Relaxed structures: Fm-3m Au(111) on Pna21 LiB3O5(100)

10 cells of Au(111) on 2 of LiB3O5(100), with [1-21] along [001]; the film is strained by +2.6% and +0.8% in the plane and −2.3% along its normal. The learned potential PET-MAD placed the film on the substrate, for up to three pairs of terminations. DFT then relaxed up to 6 Å on each side of the interface, with the rest of the substrate held and the rest of the film rigid, and the same atoms of each slab alone.

The interface (Au50B60Li20O100), relaxed in r2SCAN+rVV10:
230
Lattice="5.168 0 0 0 14.6557 0 0 0 48" pbc="T T F"
O 3.79 5.808 6.736
O 3.79 13.135 6.736
Li 2.333 4.88 6.961
Li 2.333 12.208 6.961
B 4.617 6.177 7.642
B 4.617 13.505 7.642
O 0.746 5.587 7.817
O 0.746 12.915 7.817
O 4.349 7.164 8.649
O 4.349 14.492 8.649
B 1.383 5.574 9.029
B 1.383 12.902 9.029
O 2.307 4.622 9.203
O 2.307 11.95 9.203
B 5.109 7.316 9.746
B 5.109 14.644 9.746
O 1.085 6.553 9.982
O 1.085 13.88 9.982
O 3.796 3.004 10.096
O 3.796 10.332 10.096
B 2.874 4.096 10.424
B 2.874 11.424 10.424
O 4.77 0.892 10.728
B 3.73 1.834 10.709
O 4.77 8.22 10.728
B 3.73 9.162 10.709
O 3.629 5.192 11.108
O 3.629 12.52 11.108
O 1.815 3.664 11.352
Li 2.462 6.777 11.435
O 1.815 10.992 11.352
Li 2.462 14.105 11.435
O 2.654 1.442 11.503
O 2.654 8.769 11.503
B 1.806 2.467 11.96
B 1.806 9.795 11.96
B 4.421 4.878 12.166
B 4.421 12.206 12.166
O 0.15 5.87 12.581
O 0.15 13.198 12.581
Li 5.164 0.508 12.823
O 4.39 3.704 12.824
Li 5.164 7.836 12.823
O 4.39 11.032 12.824
O 1.022 2.164 13.041
O 1.022 9.492 13.041
B 1.218 5.494 13.378
O 2.232 6.413 13.374
B 1.218 12.822 13.378
O 2.232 13.741 13.374
B 0.273 3.248 13.726
B 0.273 10.576 13.726
O 1.223 4.335 14.085
O 1.223 11.663 14.085
O 3.807 0.671 14.237
O 3.807 7.999 14.237
B 2.857 6.912 14.596
B 2.857 14.24 14.596
B 3.802 1.83 14.943
O 4.816 2.749 14.947
B 3.802 9.158 14.943
O 4.816 10.077 14.947
O 3.61 5.818 15.253
O 3.61 13.146 15.253
O 1.802 0.028 15.509
Li 2.576 4.154 15.53
O 1.802 7.356 15.509
Li 2.576 11.482 15.53
O 2.729 2.197 15.748
O 2.729 9.524 15.748
B 1.827 1.211 16.157
B 1.827 8.539 16.157
B 4.411 6.116 16.316
B 4.411 13.444 16.316
O 0.145 5.131 16.724
O 0.145 12.459 16.724
Li 5.16 3.174 16.943
Li 5.16 10.502 16.943
O 4.386 7.3 16.964
O 4.386 14.628 16.964
O 1.026 1.51 17.22
O 1.026 8.837 17.22
O 2.232 4.579 17.525
B 1.218 5.498 17.529
O 2.232 11.907 17.525
B 1.218 12.826 17.529
B 0.273 0.416 17.877
B 0.273 7.743 17.877
O 1.223 6.657 18.236
O 1.223 13.985 18.236
O 3.807 2.993 18.388
O 3.807 10.321 18.388
B 2.857 4.08 18.747
B 2.857 11.408 18.747
O 4.816 0.915 19.099
B 3.802 1.834 19.094
O 4.816 8.243 19.099
B 3.802 9.162 19.094
O 3.61 5.173 19.404
O 3.61 12.501 19.404
O 1.802 3.636 19.66
Li 2.576 6.838 19.681
O 1.802 10.964 19.66
Li 2.576 14.166 19.681
O 2.729 1.467 19.899
O 2.729 8.795 19.899
B 1.827 2.453 20.308
B 1.827 9.78 20.308
B 4.411 4.875 20.467
B 4.411 12.203 20.467
O 0.145 5.861 20.875
O 0.145 13.188 20.875
Li 5.16 0.49 21.094
O 4.386 3.692 21.115
Li 5.16 7.818 21.094
O 4.386 11.02 21.115
O 1.026 2.155 21.371
O 1.026 9.482 21.371
B 1.218 5.494 21.68
O 2.232 6.413 21.676
B 1.218 12.822 21.68
O 2.232 13.741 21.676
B 0.273 3.248 22.028
B 0.273 10.576 22.028
O 1.223 4.335 22.387
O 1.223 11.663 22.387
O 3.807 0.671 22.539
O 3.807 7.999 22.539
B 2.857 6.912 22.898
B 2.857 14.24 22.898
B 3.802 1.83 23.245
O 4.816 2.749 23.249
B 3.802 9.158 23.245
O 4.816 10.077 23.249
O 3.609 5.823 23.578
O 3.619 13.148 23.558
O 1.805 0.035 23.804
Li 2.574 4.174 23.797
O 1.803 7.366 23.802
Li 2.601 11.497 23.771
O 2.733 2.205 24.048
O 2.731 9.531 24.044
B 1.831 1.213 24.46
B 1.832 8.539 24.464
B 4.413 13.445 24.634
B 4.399 6.124 24.658
O 0.087 5.104 25.121
O 0.119 12.434 25.082
Li 5.036 3.122 25.222
Li 5.075 10.458 25.202
O 4.402 14.639 25.247
O 4.396 7.321 25.267
O 1.029 1.531 25.514
O 1.039 8.857 25.524
O 2.27 11.943 25.834
O 2.214 4.581 25.912
B 1.158 5.507 25.922
B 1.193 12.849 25.872
B 0.279 0.417 26.189
B 0.279 7.755 26.205
O 1.206 6.675 26.543
O 1.224 14.005 26.517
O 3.712 10.254 26.642
O 3.667 2.889 26.674
B 2.575 11.037 26.824
B 2.511 3.641 26.874
O 4.845 0.91 27.405
O 4.853 8.272 27.42
B 3.902 1.849 27.582
B 3.92 9.228 27.577
O 1.689 3.441 27.922
O 1.759 10.899 27.884
O 3.155 1.756 28.725
O 3.163 9.17 28.713
B 1.935 9.869 28.845
B 1.9 2.401 28.87
Li 4.786 0.828 29.575
Li 4.907 8.232 29.563
O 0.982 2.034 29.714
O 0.999 9.553 29.689
Au 3.785 5.73 31.902
Au 1.195 13.052 31.939
Au 1.327 1.291 31.968
Au 3.822 2.848 32.012
Au 1.227 4.299 31.968
Au 1.154 7.138 31.967
Au 3.753 8.588 32.046
Au 1.227 10.149 31.965
Au 3.781 11.609 31.97
Au 3.851 14.492 31.972
Au 4.673 1.328 34.273
Au 2.063 2.795 34.288
Au 4.673 4.268 34.296
Au 2.102 5.724 34.3
Au 4.652 7.173 34.318
Au 2.021 8.653 34.294
Au 4.636 10.124 34.274
Au 2.05 11.572 34.273
Au 4.657 13.046 34.312
Au 2.077 14.521 34.283
Au 2.929 1.325 36.585
Au 0.345 2.791 36.585
Au 2.929 4.256 36.585
Au 0.345 5.722 36.585
Au 2.929 7.188 36.585
Au 0.345 8.653 36.585
Au 2.929 10.119 36.585
Au 0.345 11.584 36.585
Au 2.929 13.05 36.585
Au 0.345 14.515 36.585
Au 1.212 1.321 38.894
Au 3.796 2.787 38.894
Au 1.212 4.252 38.894
Au 3.796 5.718 38.894
Au 1.212 7.184 38.894
Au 3.796 8.649 38.894
Au 1.212 10.115 38.894
Au 3.796 11.58 38.894
Au 1.212 13.046 38.894
Au 3.796 14.511 38.894
Au 4.661 1.322 41.255
Au 2.077 2.787 41.255
Au 4.661 4.253 41.255
Au 2.077 5.719 41.255
Au 4.661 7.184 41.255
Au 2.077 8.65 41.255
Au 4.661 10.115 41.255
Au 2.077 11.581 41.255
Au 4.661 13.046 41.255
Au 2.077 14.512 41.255

The strained slab of Fm-3m Au(111) alone (Au50), relaxed in r2SCAN+rVV10:
50
Lattice="5.168 0 0 0 14.6557 0 0 0 22.4" pbc="T T F"
Au 1.236 1.347 6.581
Au 3.819 2.812 6.581
Au 1.235 4.278 6.581
Au 3.821 5.743 6.582
Au 1.236 7.208 6.581
Au 3.819 8.675 6.582
Au 1.238 10.14 6.582
Au 3.824 11.606 6.582
Au 1.238 13.072 6.582
Au 3.82 14.537 6.582
Au 4.687 1.349 8.906
Au 2.103 2.815 8.906
Au 4.686 4.28 8.906
Au 2.103 5.745 8.906
Au 4.687 7.211 8.906
Au 2.103 8.676 8.907
Au 4.687 10.142 8.906
Au 2.104 11.608 8.906
Au 4.688 13.074 8.906
Au 2.103 14.54 8.906
Au 2.972 1.351 11.2
Au 0.388 2.817 11.2
Au 2.972 4.282 11.2
Au 0.388 5.748 11.2
Au 2.972 7.213 11.2
Au 0.388 8.679 11.2
Au 2.972 10.145 11.2
Au 0.388 11.61 11.2
Au 2.972 13.076 11.2
Au 0.388 14.541 11.2
Au 1.255 1.347 13.508
Au 3.839 2.813 13.508
Au 1.255 4.278 13.508
Au 3.839 5.744 13.508
Au 1.255 7.209 13.508
Au 3.839 8.675 13.508
Au 1.255 10.14 13.508
Au 3.839 11.606 13.508
Au 1.255 13.072 13.508
Au 3.839 14.537 13.508
Au 4.705 1.348 15.87
Au 2.121 2.813 15.87
Au 4.705 4.279 15.87
Au 2.121 5.744 15.87
Au 4.705 7.21 15.87
Au 2.121 8.675 15.87
Au 4.705 10.141 15.87
Au 2.121 11.607 15.87
Au 4.705 13.072 15.87
Au 2.121 14.538 15.87

The interface (Au50B60Li20O100), relaxed in r2SCAN+rVV10:
230
Lattice="5.168 0 0 0 14.6557 0 0 0 46.08" pbc="T T F"
O 3.68 0.762 7.024
O 3.68 8.09 7.024
B 3.414 2.059 7.492
B 3.414 9.387 7.492
B 2.969 7.091 7.598
B 2.969 14.419 7.598
O 4.255 3.017 7.715
O 4.255 10.345 7.715
O 2.062 2.289 7.928
O 3.583 5.865 7.858
O 2.062 9.616 7.928
O 3.583 13.193 7.858
O 1.71 7.278 8.115
O 1.71 14.605 8.115
Li 2.756 4.109 8.25
Li 2.756 11.436 8.25
B 1.464 1.24 8.566
B 1.464 8.568 8.566
B 4.419 6.055 8.948
B 4.419 13.383 8.948
O 0.214 5.122 9.258
O 0.214 12.449 9.258
Li 5.064 3.164 9.381
Li 5.064 10.492 9.381
O 0.797 1.462 9.718
O 4.262 7.159 9.695
O 0.797 8.789 9.718
O 4.262 14.487 9.695
B 1.234 5.503 10.126
B 1.234 12.831 10.126
O 2.259 4.604 10.157
O 2.259 11.932 10.157
B 0.185 0.371 10.499
B 0.185 7.699 10.499
O 1.188 6.656 10.838
O 1.188 13.984 10.838
O 3.782 2.988 11
O 3.782 10.316 11
B 2.855 4.081 11.379
B 2.855 11.409 11.379
O 4.806 0.922 11.729
B 3.791 1.84 11.716
O 4.806 8.25 11.729
B 3.791 9.168 11.716
O 3.61 5.173 12.033
O 3.61 12.501 12.033
O 1.802 3.636 12.289
Li 2.576 6.838 12.31
O 1.802 10.964 12.289
Li 2.576 14.166 12.31
O 2.729 1.467 12.528
O 2.729 8.795 12.528
B 1.827 2.453 12.937
B 1.827 9.78 12.937
B 4.411 4.875 13.095
B 4.411 12.203 13.095
O 0.145 5.861 13.504
O 0.145 13.188 13.504
Li 5.16 0.49 13.722
O 4.386 3.692 13.743
Li 5.16 7.818 13.722
O 4.386 11.02 13.743
O 1.026 2.155 14
O 1.026 9.482 14
B 1.218 5.494 14.309
O 2.232 6.413 14.305
B 1.218 12.822 14.309
O 2.232 13.741 14.305
B 0.273 3.248 14.656
B 0.273 10.576 14.656
O 1.223 4.335 15.015
O 1.223 11.663 15.015
O 3.807 0.671 15.168
O 3.807 7.999 15.168
B 2.857 6.912 15.527
B 2.857 14.24 15.527
B 3.802 1.83 15.874
O 4.816 2.749 15.878
B 3.802 9.158 15.874
O 4.816 10.077 15.878
O 3.61 5.818 16.183
O 3.61 13.146 16.183
O 1.802 0.028 16.44
O 1.802 7.356 16.44
Li 2.576 4.154 16.461
Li 2.576 11.482 16.461
O 2.729 2.197 16.679
O 2.729 9.524 16.679
B 1.827 1.211 17.088
B 1.827 8.539 17.088
B 4.411 6.116 17.246
B 4.411 13.444 17.246
O 0.145 5.131 17.655
O 0.145 12.459 17.655
Li 5.16 3.174 17.873
O 4.386 7.3 17.894
Li 5.16 10.502 17.873
O 4.386 14.628 17.894
O 1.026 1.51 18.151
O 1.026 8.837 18.151
O 2.232 4.579 18.456
B 1.218 5.498 18.46
O 2.232 11.907 18.456
B 1.218 12.826 18.46
B 0.273 0.416 18.807
B 0.273 7.743 18.807
O 1.223 6.657 19.166
O 1.223 13.985 19.166
O 3.807 2.993 19.319
O 3.807 10.321 19.319
B 2.857 4.08 19.678
B 2.857 11.408 19.678
O 4.816 0.915 20.029
B 3.802 1.834 20.025
O 4.816 8.243 20.029
B 3.802 9.162 20.025
O 3.61 5.173 20.335
O 3.61 12.501 20.335
O 1.802 3.636 20.591
Li 2.576 6.838 20.612
O 1.802 10.964 20.591
Li 2.576 14.166 20.612
O 2.729 1.467 20.83
O 2.729 8.795 20.83
B 1.827 2.453 21.239
B 1.827 9.78 21.239
B 4.411 4.875 21.397
B 4.411 12.203 21.397
O 0.145 5.861 21.806
O 0.145 13.188 21.806
Li 5.16 0.49 22.024
O 4.386 3.692 22.045
Li 5.16 7.818 22.024
O 4.386 11.02 22.045
O 1.03 2.162 22.3
O 1.03 9.491 22.301
B 1.214 5.491 22.611
O 2.232 6.41 22.593
B 1.214 12.817 22.611
O 2.233 13.733 22.591
B 0.274 3.251 22.954
B 0.274 10.579 22.957
O 1.203 4.345 23.334
O 1.202 11.674 23.339
O 3.781 0.667 23.499
O 3.779 8.003 23.503
B 2.758 6.973 23.824
B 2.759 14.294 23.822
B 3.826 1.827 24.206
O 4.848 2.729 24.18
B 3.827 9.16 24.215
O 4.851 10.06 24.187
O 1.657 0.198 24.593
O 3.332 5.876 24.634
O 1.654 7.533 24.593
O 3.336 13.197 24.632
Li 2.443 4.147 24.934
Li 2.439 11.479 24.956
O 2.804 2.208 25.077
O 2.807 9.539 25.092
B 1.819 1.29 25.357
B 1.824 8.616 25.368
B 4.016 6.083 25.776
B 4.024 13.413 25.77
O 4.263 0.041 26.241
Li 0.06 3.162 26.186
O 4.272 7.364 26.248
Li 0.083 10.493 26.221
O 0.975 1.465 26.442
O 4.627 5.019 26.382
O 4.65 12.357 26.375
O 0.988 8.78 26.462
O 1.635 4.217 26.63
B 0.371 0.24 26.702
B 0.384 7.549 26.709
O 1.655 11.575 26.685
B 0.821 5.215 26.786
B 0.829 12.57 26.814
O 1.162 6.524 27.152
O 1.149 13.885 27.175
Au 4.531 1.501 29.695
Au 1.928 2.967 29.675
Au 4.519 4.417 29.725
Au 4.495 7.391 29.743
Au 1.933 8.83 29.721
Au 4.523 10.279 29.693
Au 1.932 11.721 29.7
Au 1.972 0.066 29.762
Au 1.973 5.881 29.783
Au 4.475 13.198 29.766
Au 1.062 1.504 32.041
Au 3.636 2.957 32.04
Au 1.07 4.416 32.044
Au 1.071 7.366 32.049
Au 1.054 10.294 32.044
Au 3.64 11.742 32.048
Au 1.082 13.212 32.03
Au 3.67 0.039 32.056
Au 3.677 5.889 32.055
Au 3.641 8.833 32.055
Au 0.203 0.03 34.338
Au 2.788 1.495 34.338
Au 0.203 2.961 34.338
Au 2.788 4.427 34.338
Au 0.203 5.892 34.338
Au 2.788 7.358 34.338
Au 0.203 8.823 34.338
Au 2.788 10.289 34.338
Au 0.203 11.754 34.338
Au 2.788 13.22 34.338
Au 1.921 0.026 36.647
Au 4.505 1.491 36.647
Au 1.921 2.957 36.647
Au 4.505 4.423 36.647
Au 1.921 5.888 36.647
Au 4.505 7.354 36.647
Au 1.921 8.819 36.647
Au 4.505 10.285 36.647
Au 1.921 11.75 36.647
Au 4.505 13.216 36.647
Au 3.639 0.026 39.008
Au 1.055 1.492 39.008
Au 3.639 2.958 39.008
Au 1.055 4.423 39.008
Au 3.639 5.889 39.008
Au 1.055 7.354 39.008
Au 3.639 8.82 39.008
Au 1.055 10.285 39.008
Au 3.639 11.751 39.008
Au 1.055 13.217 39.008
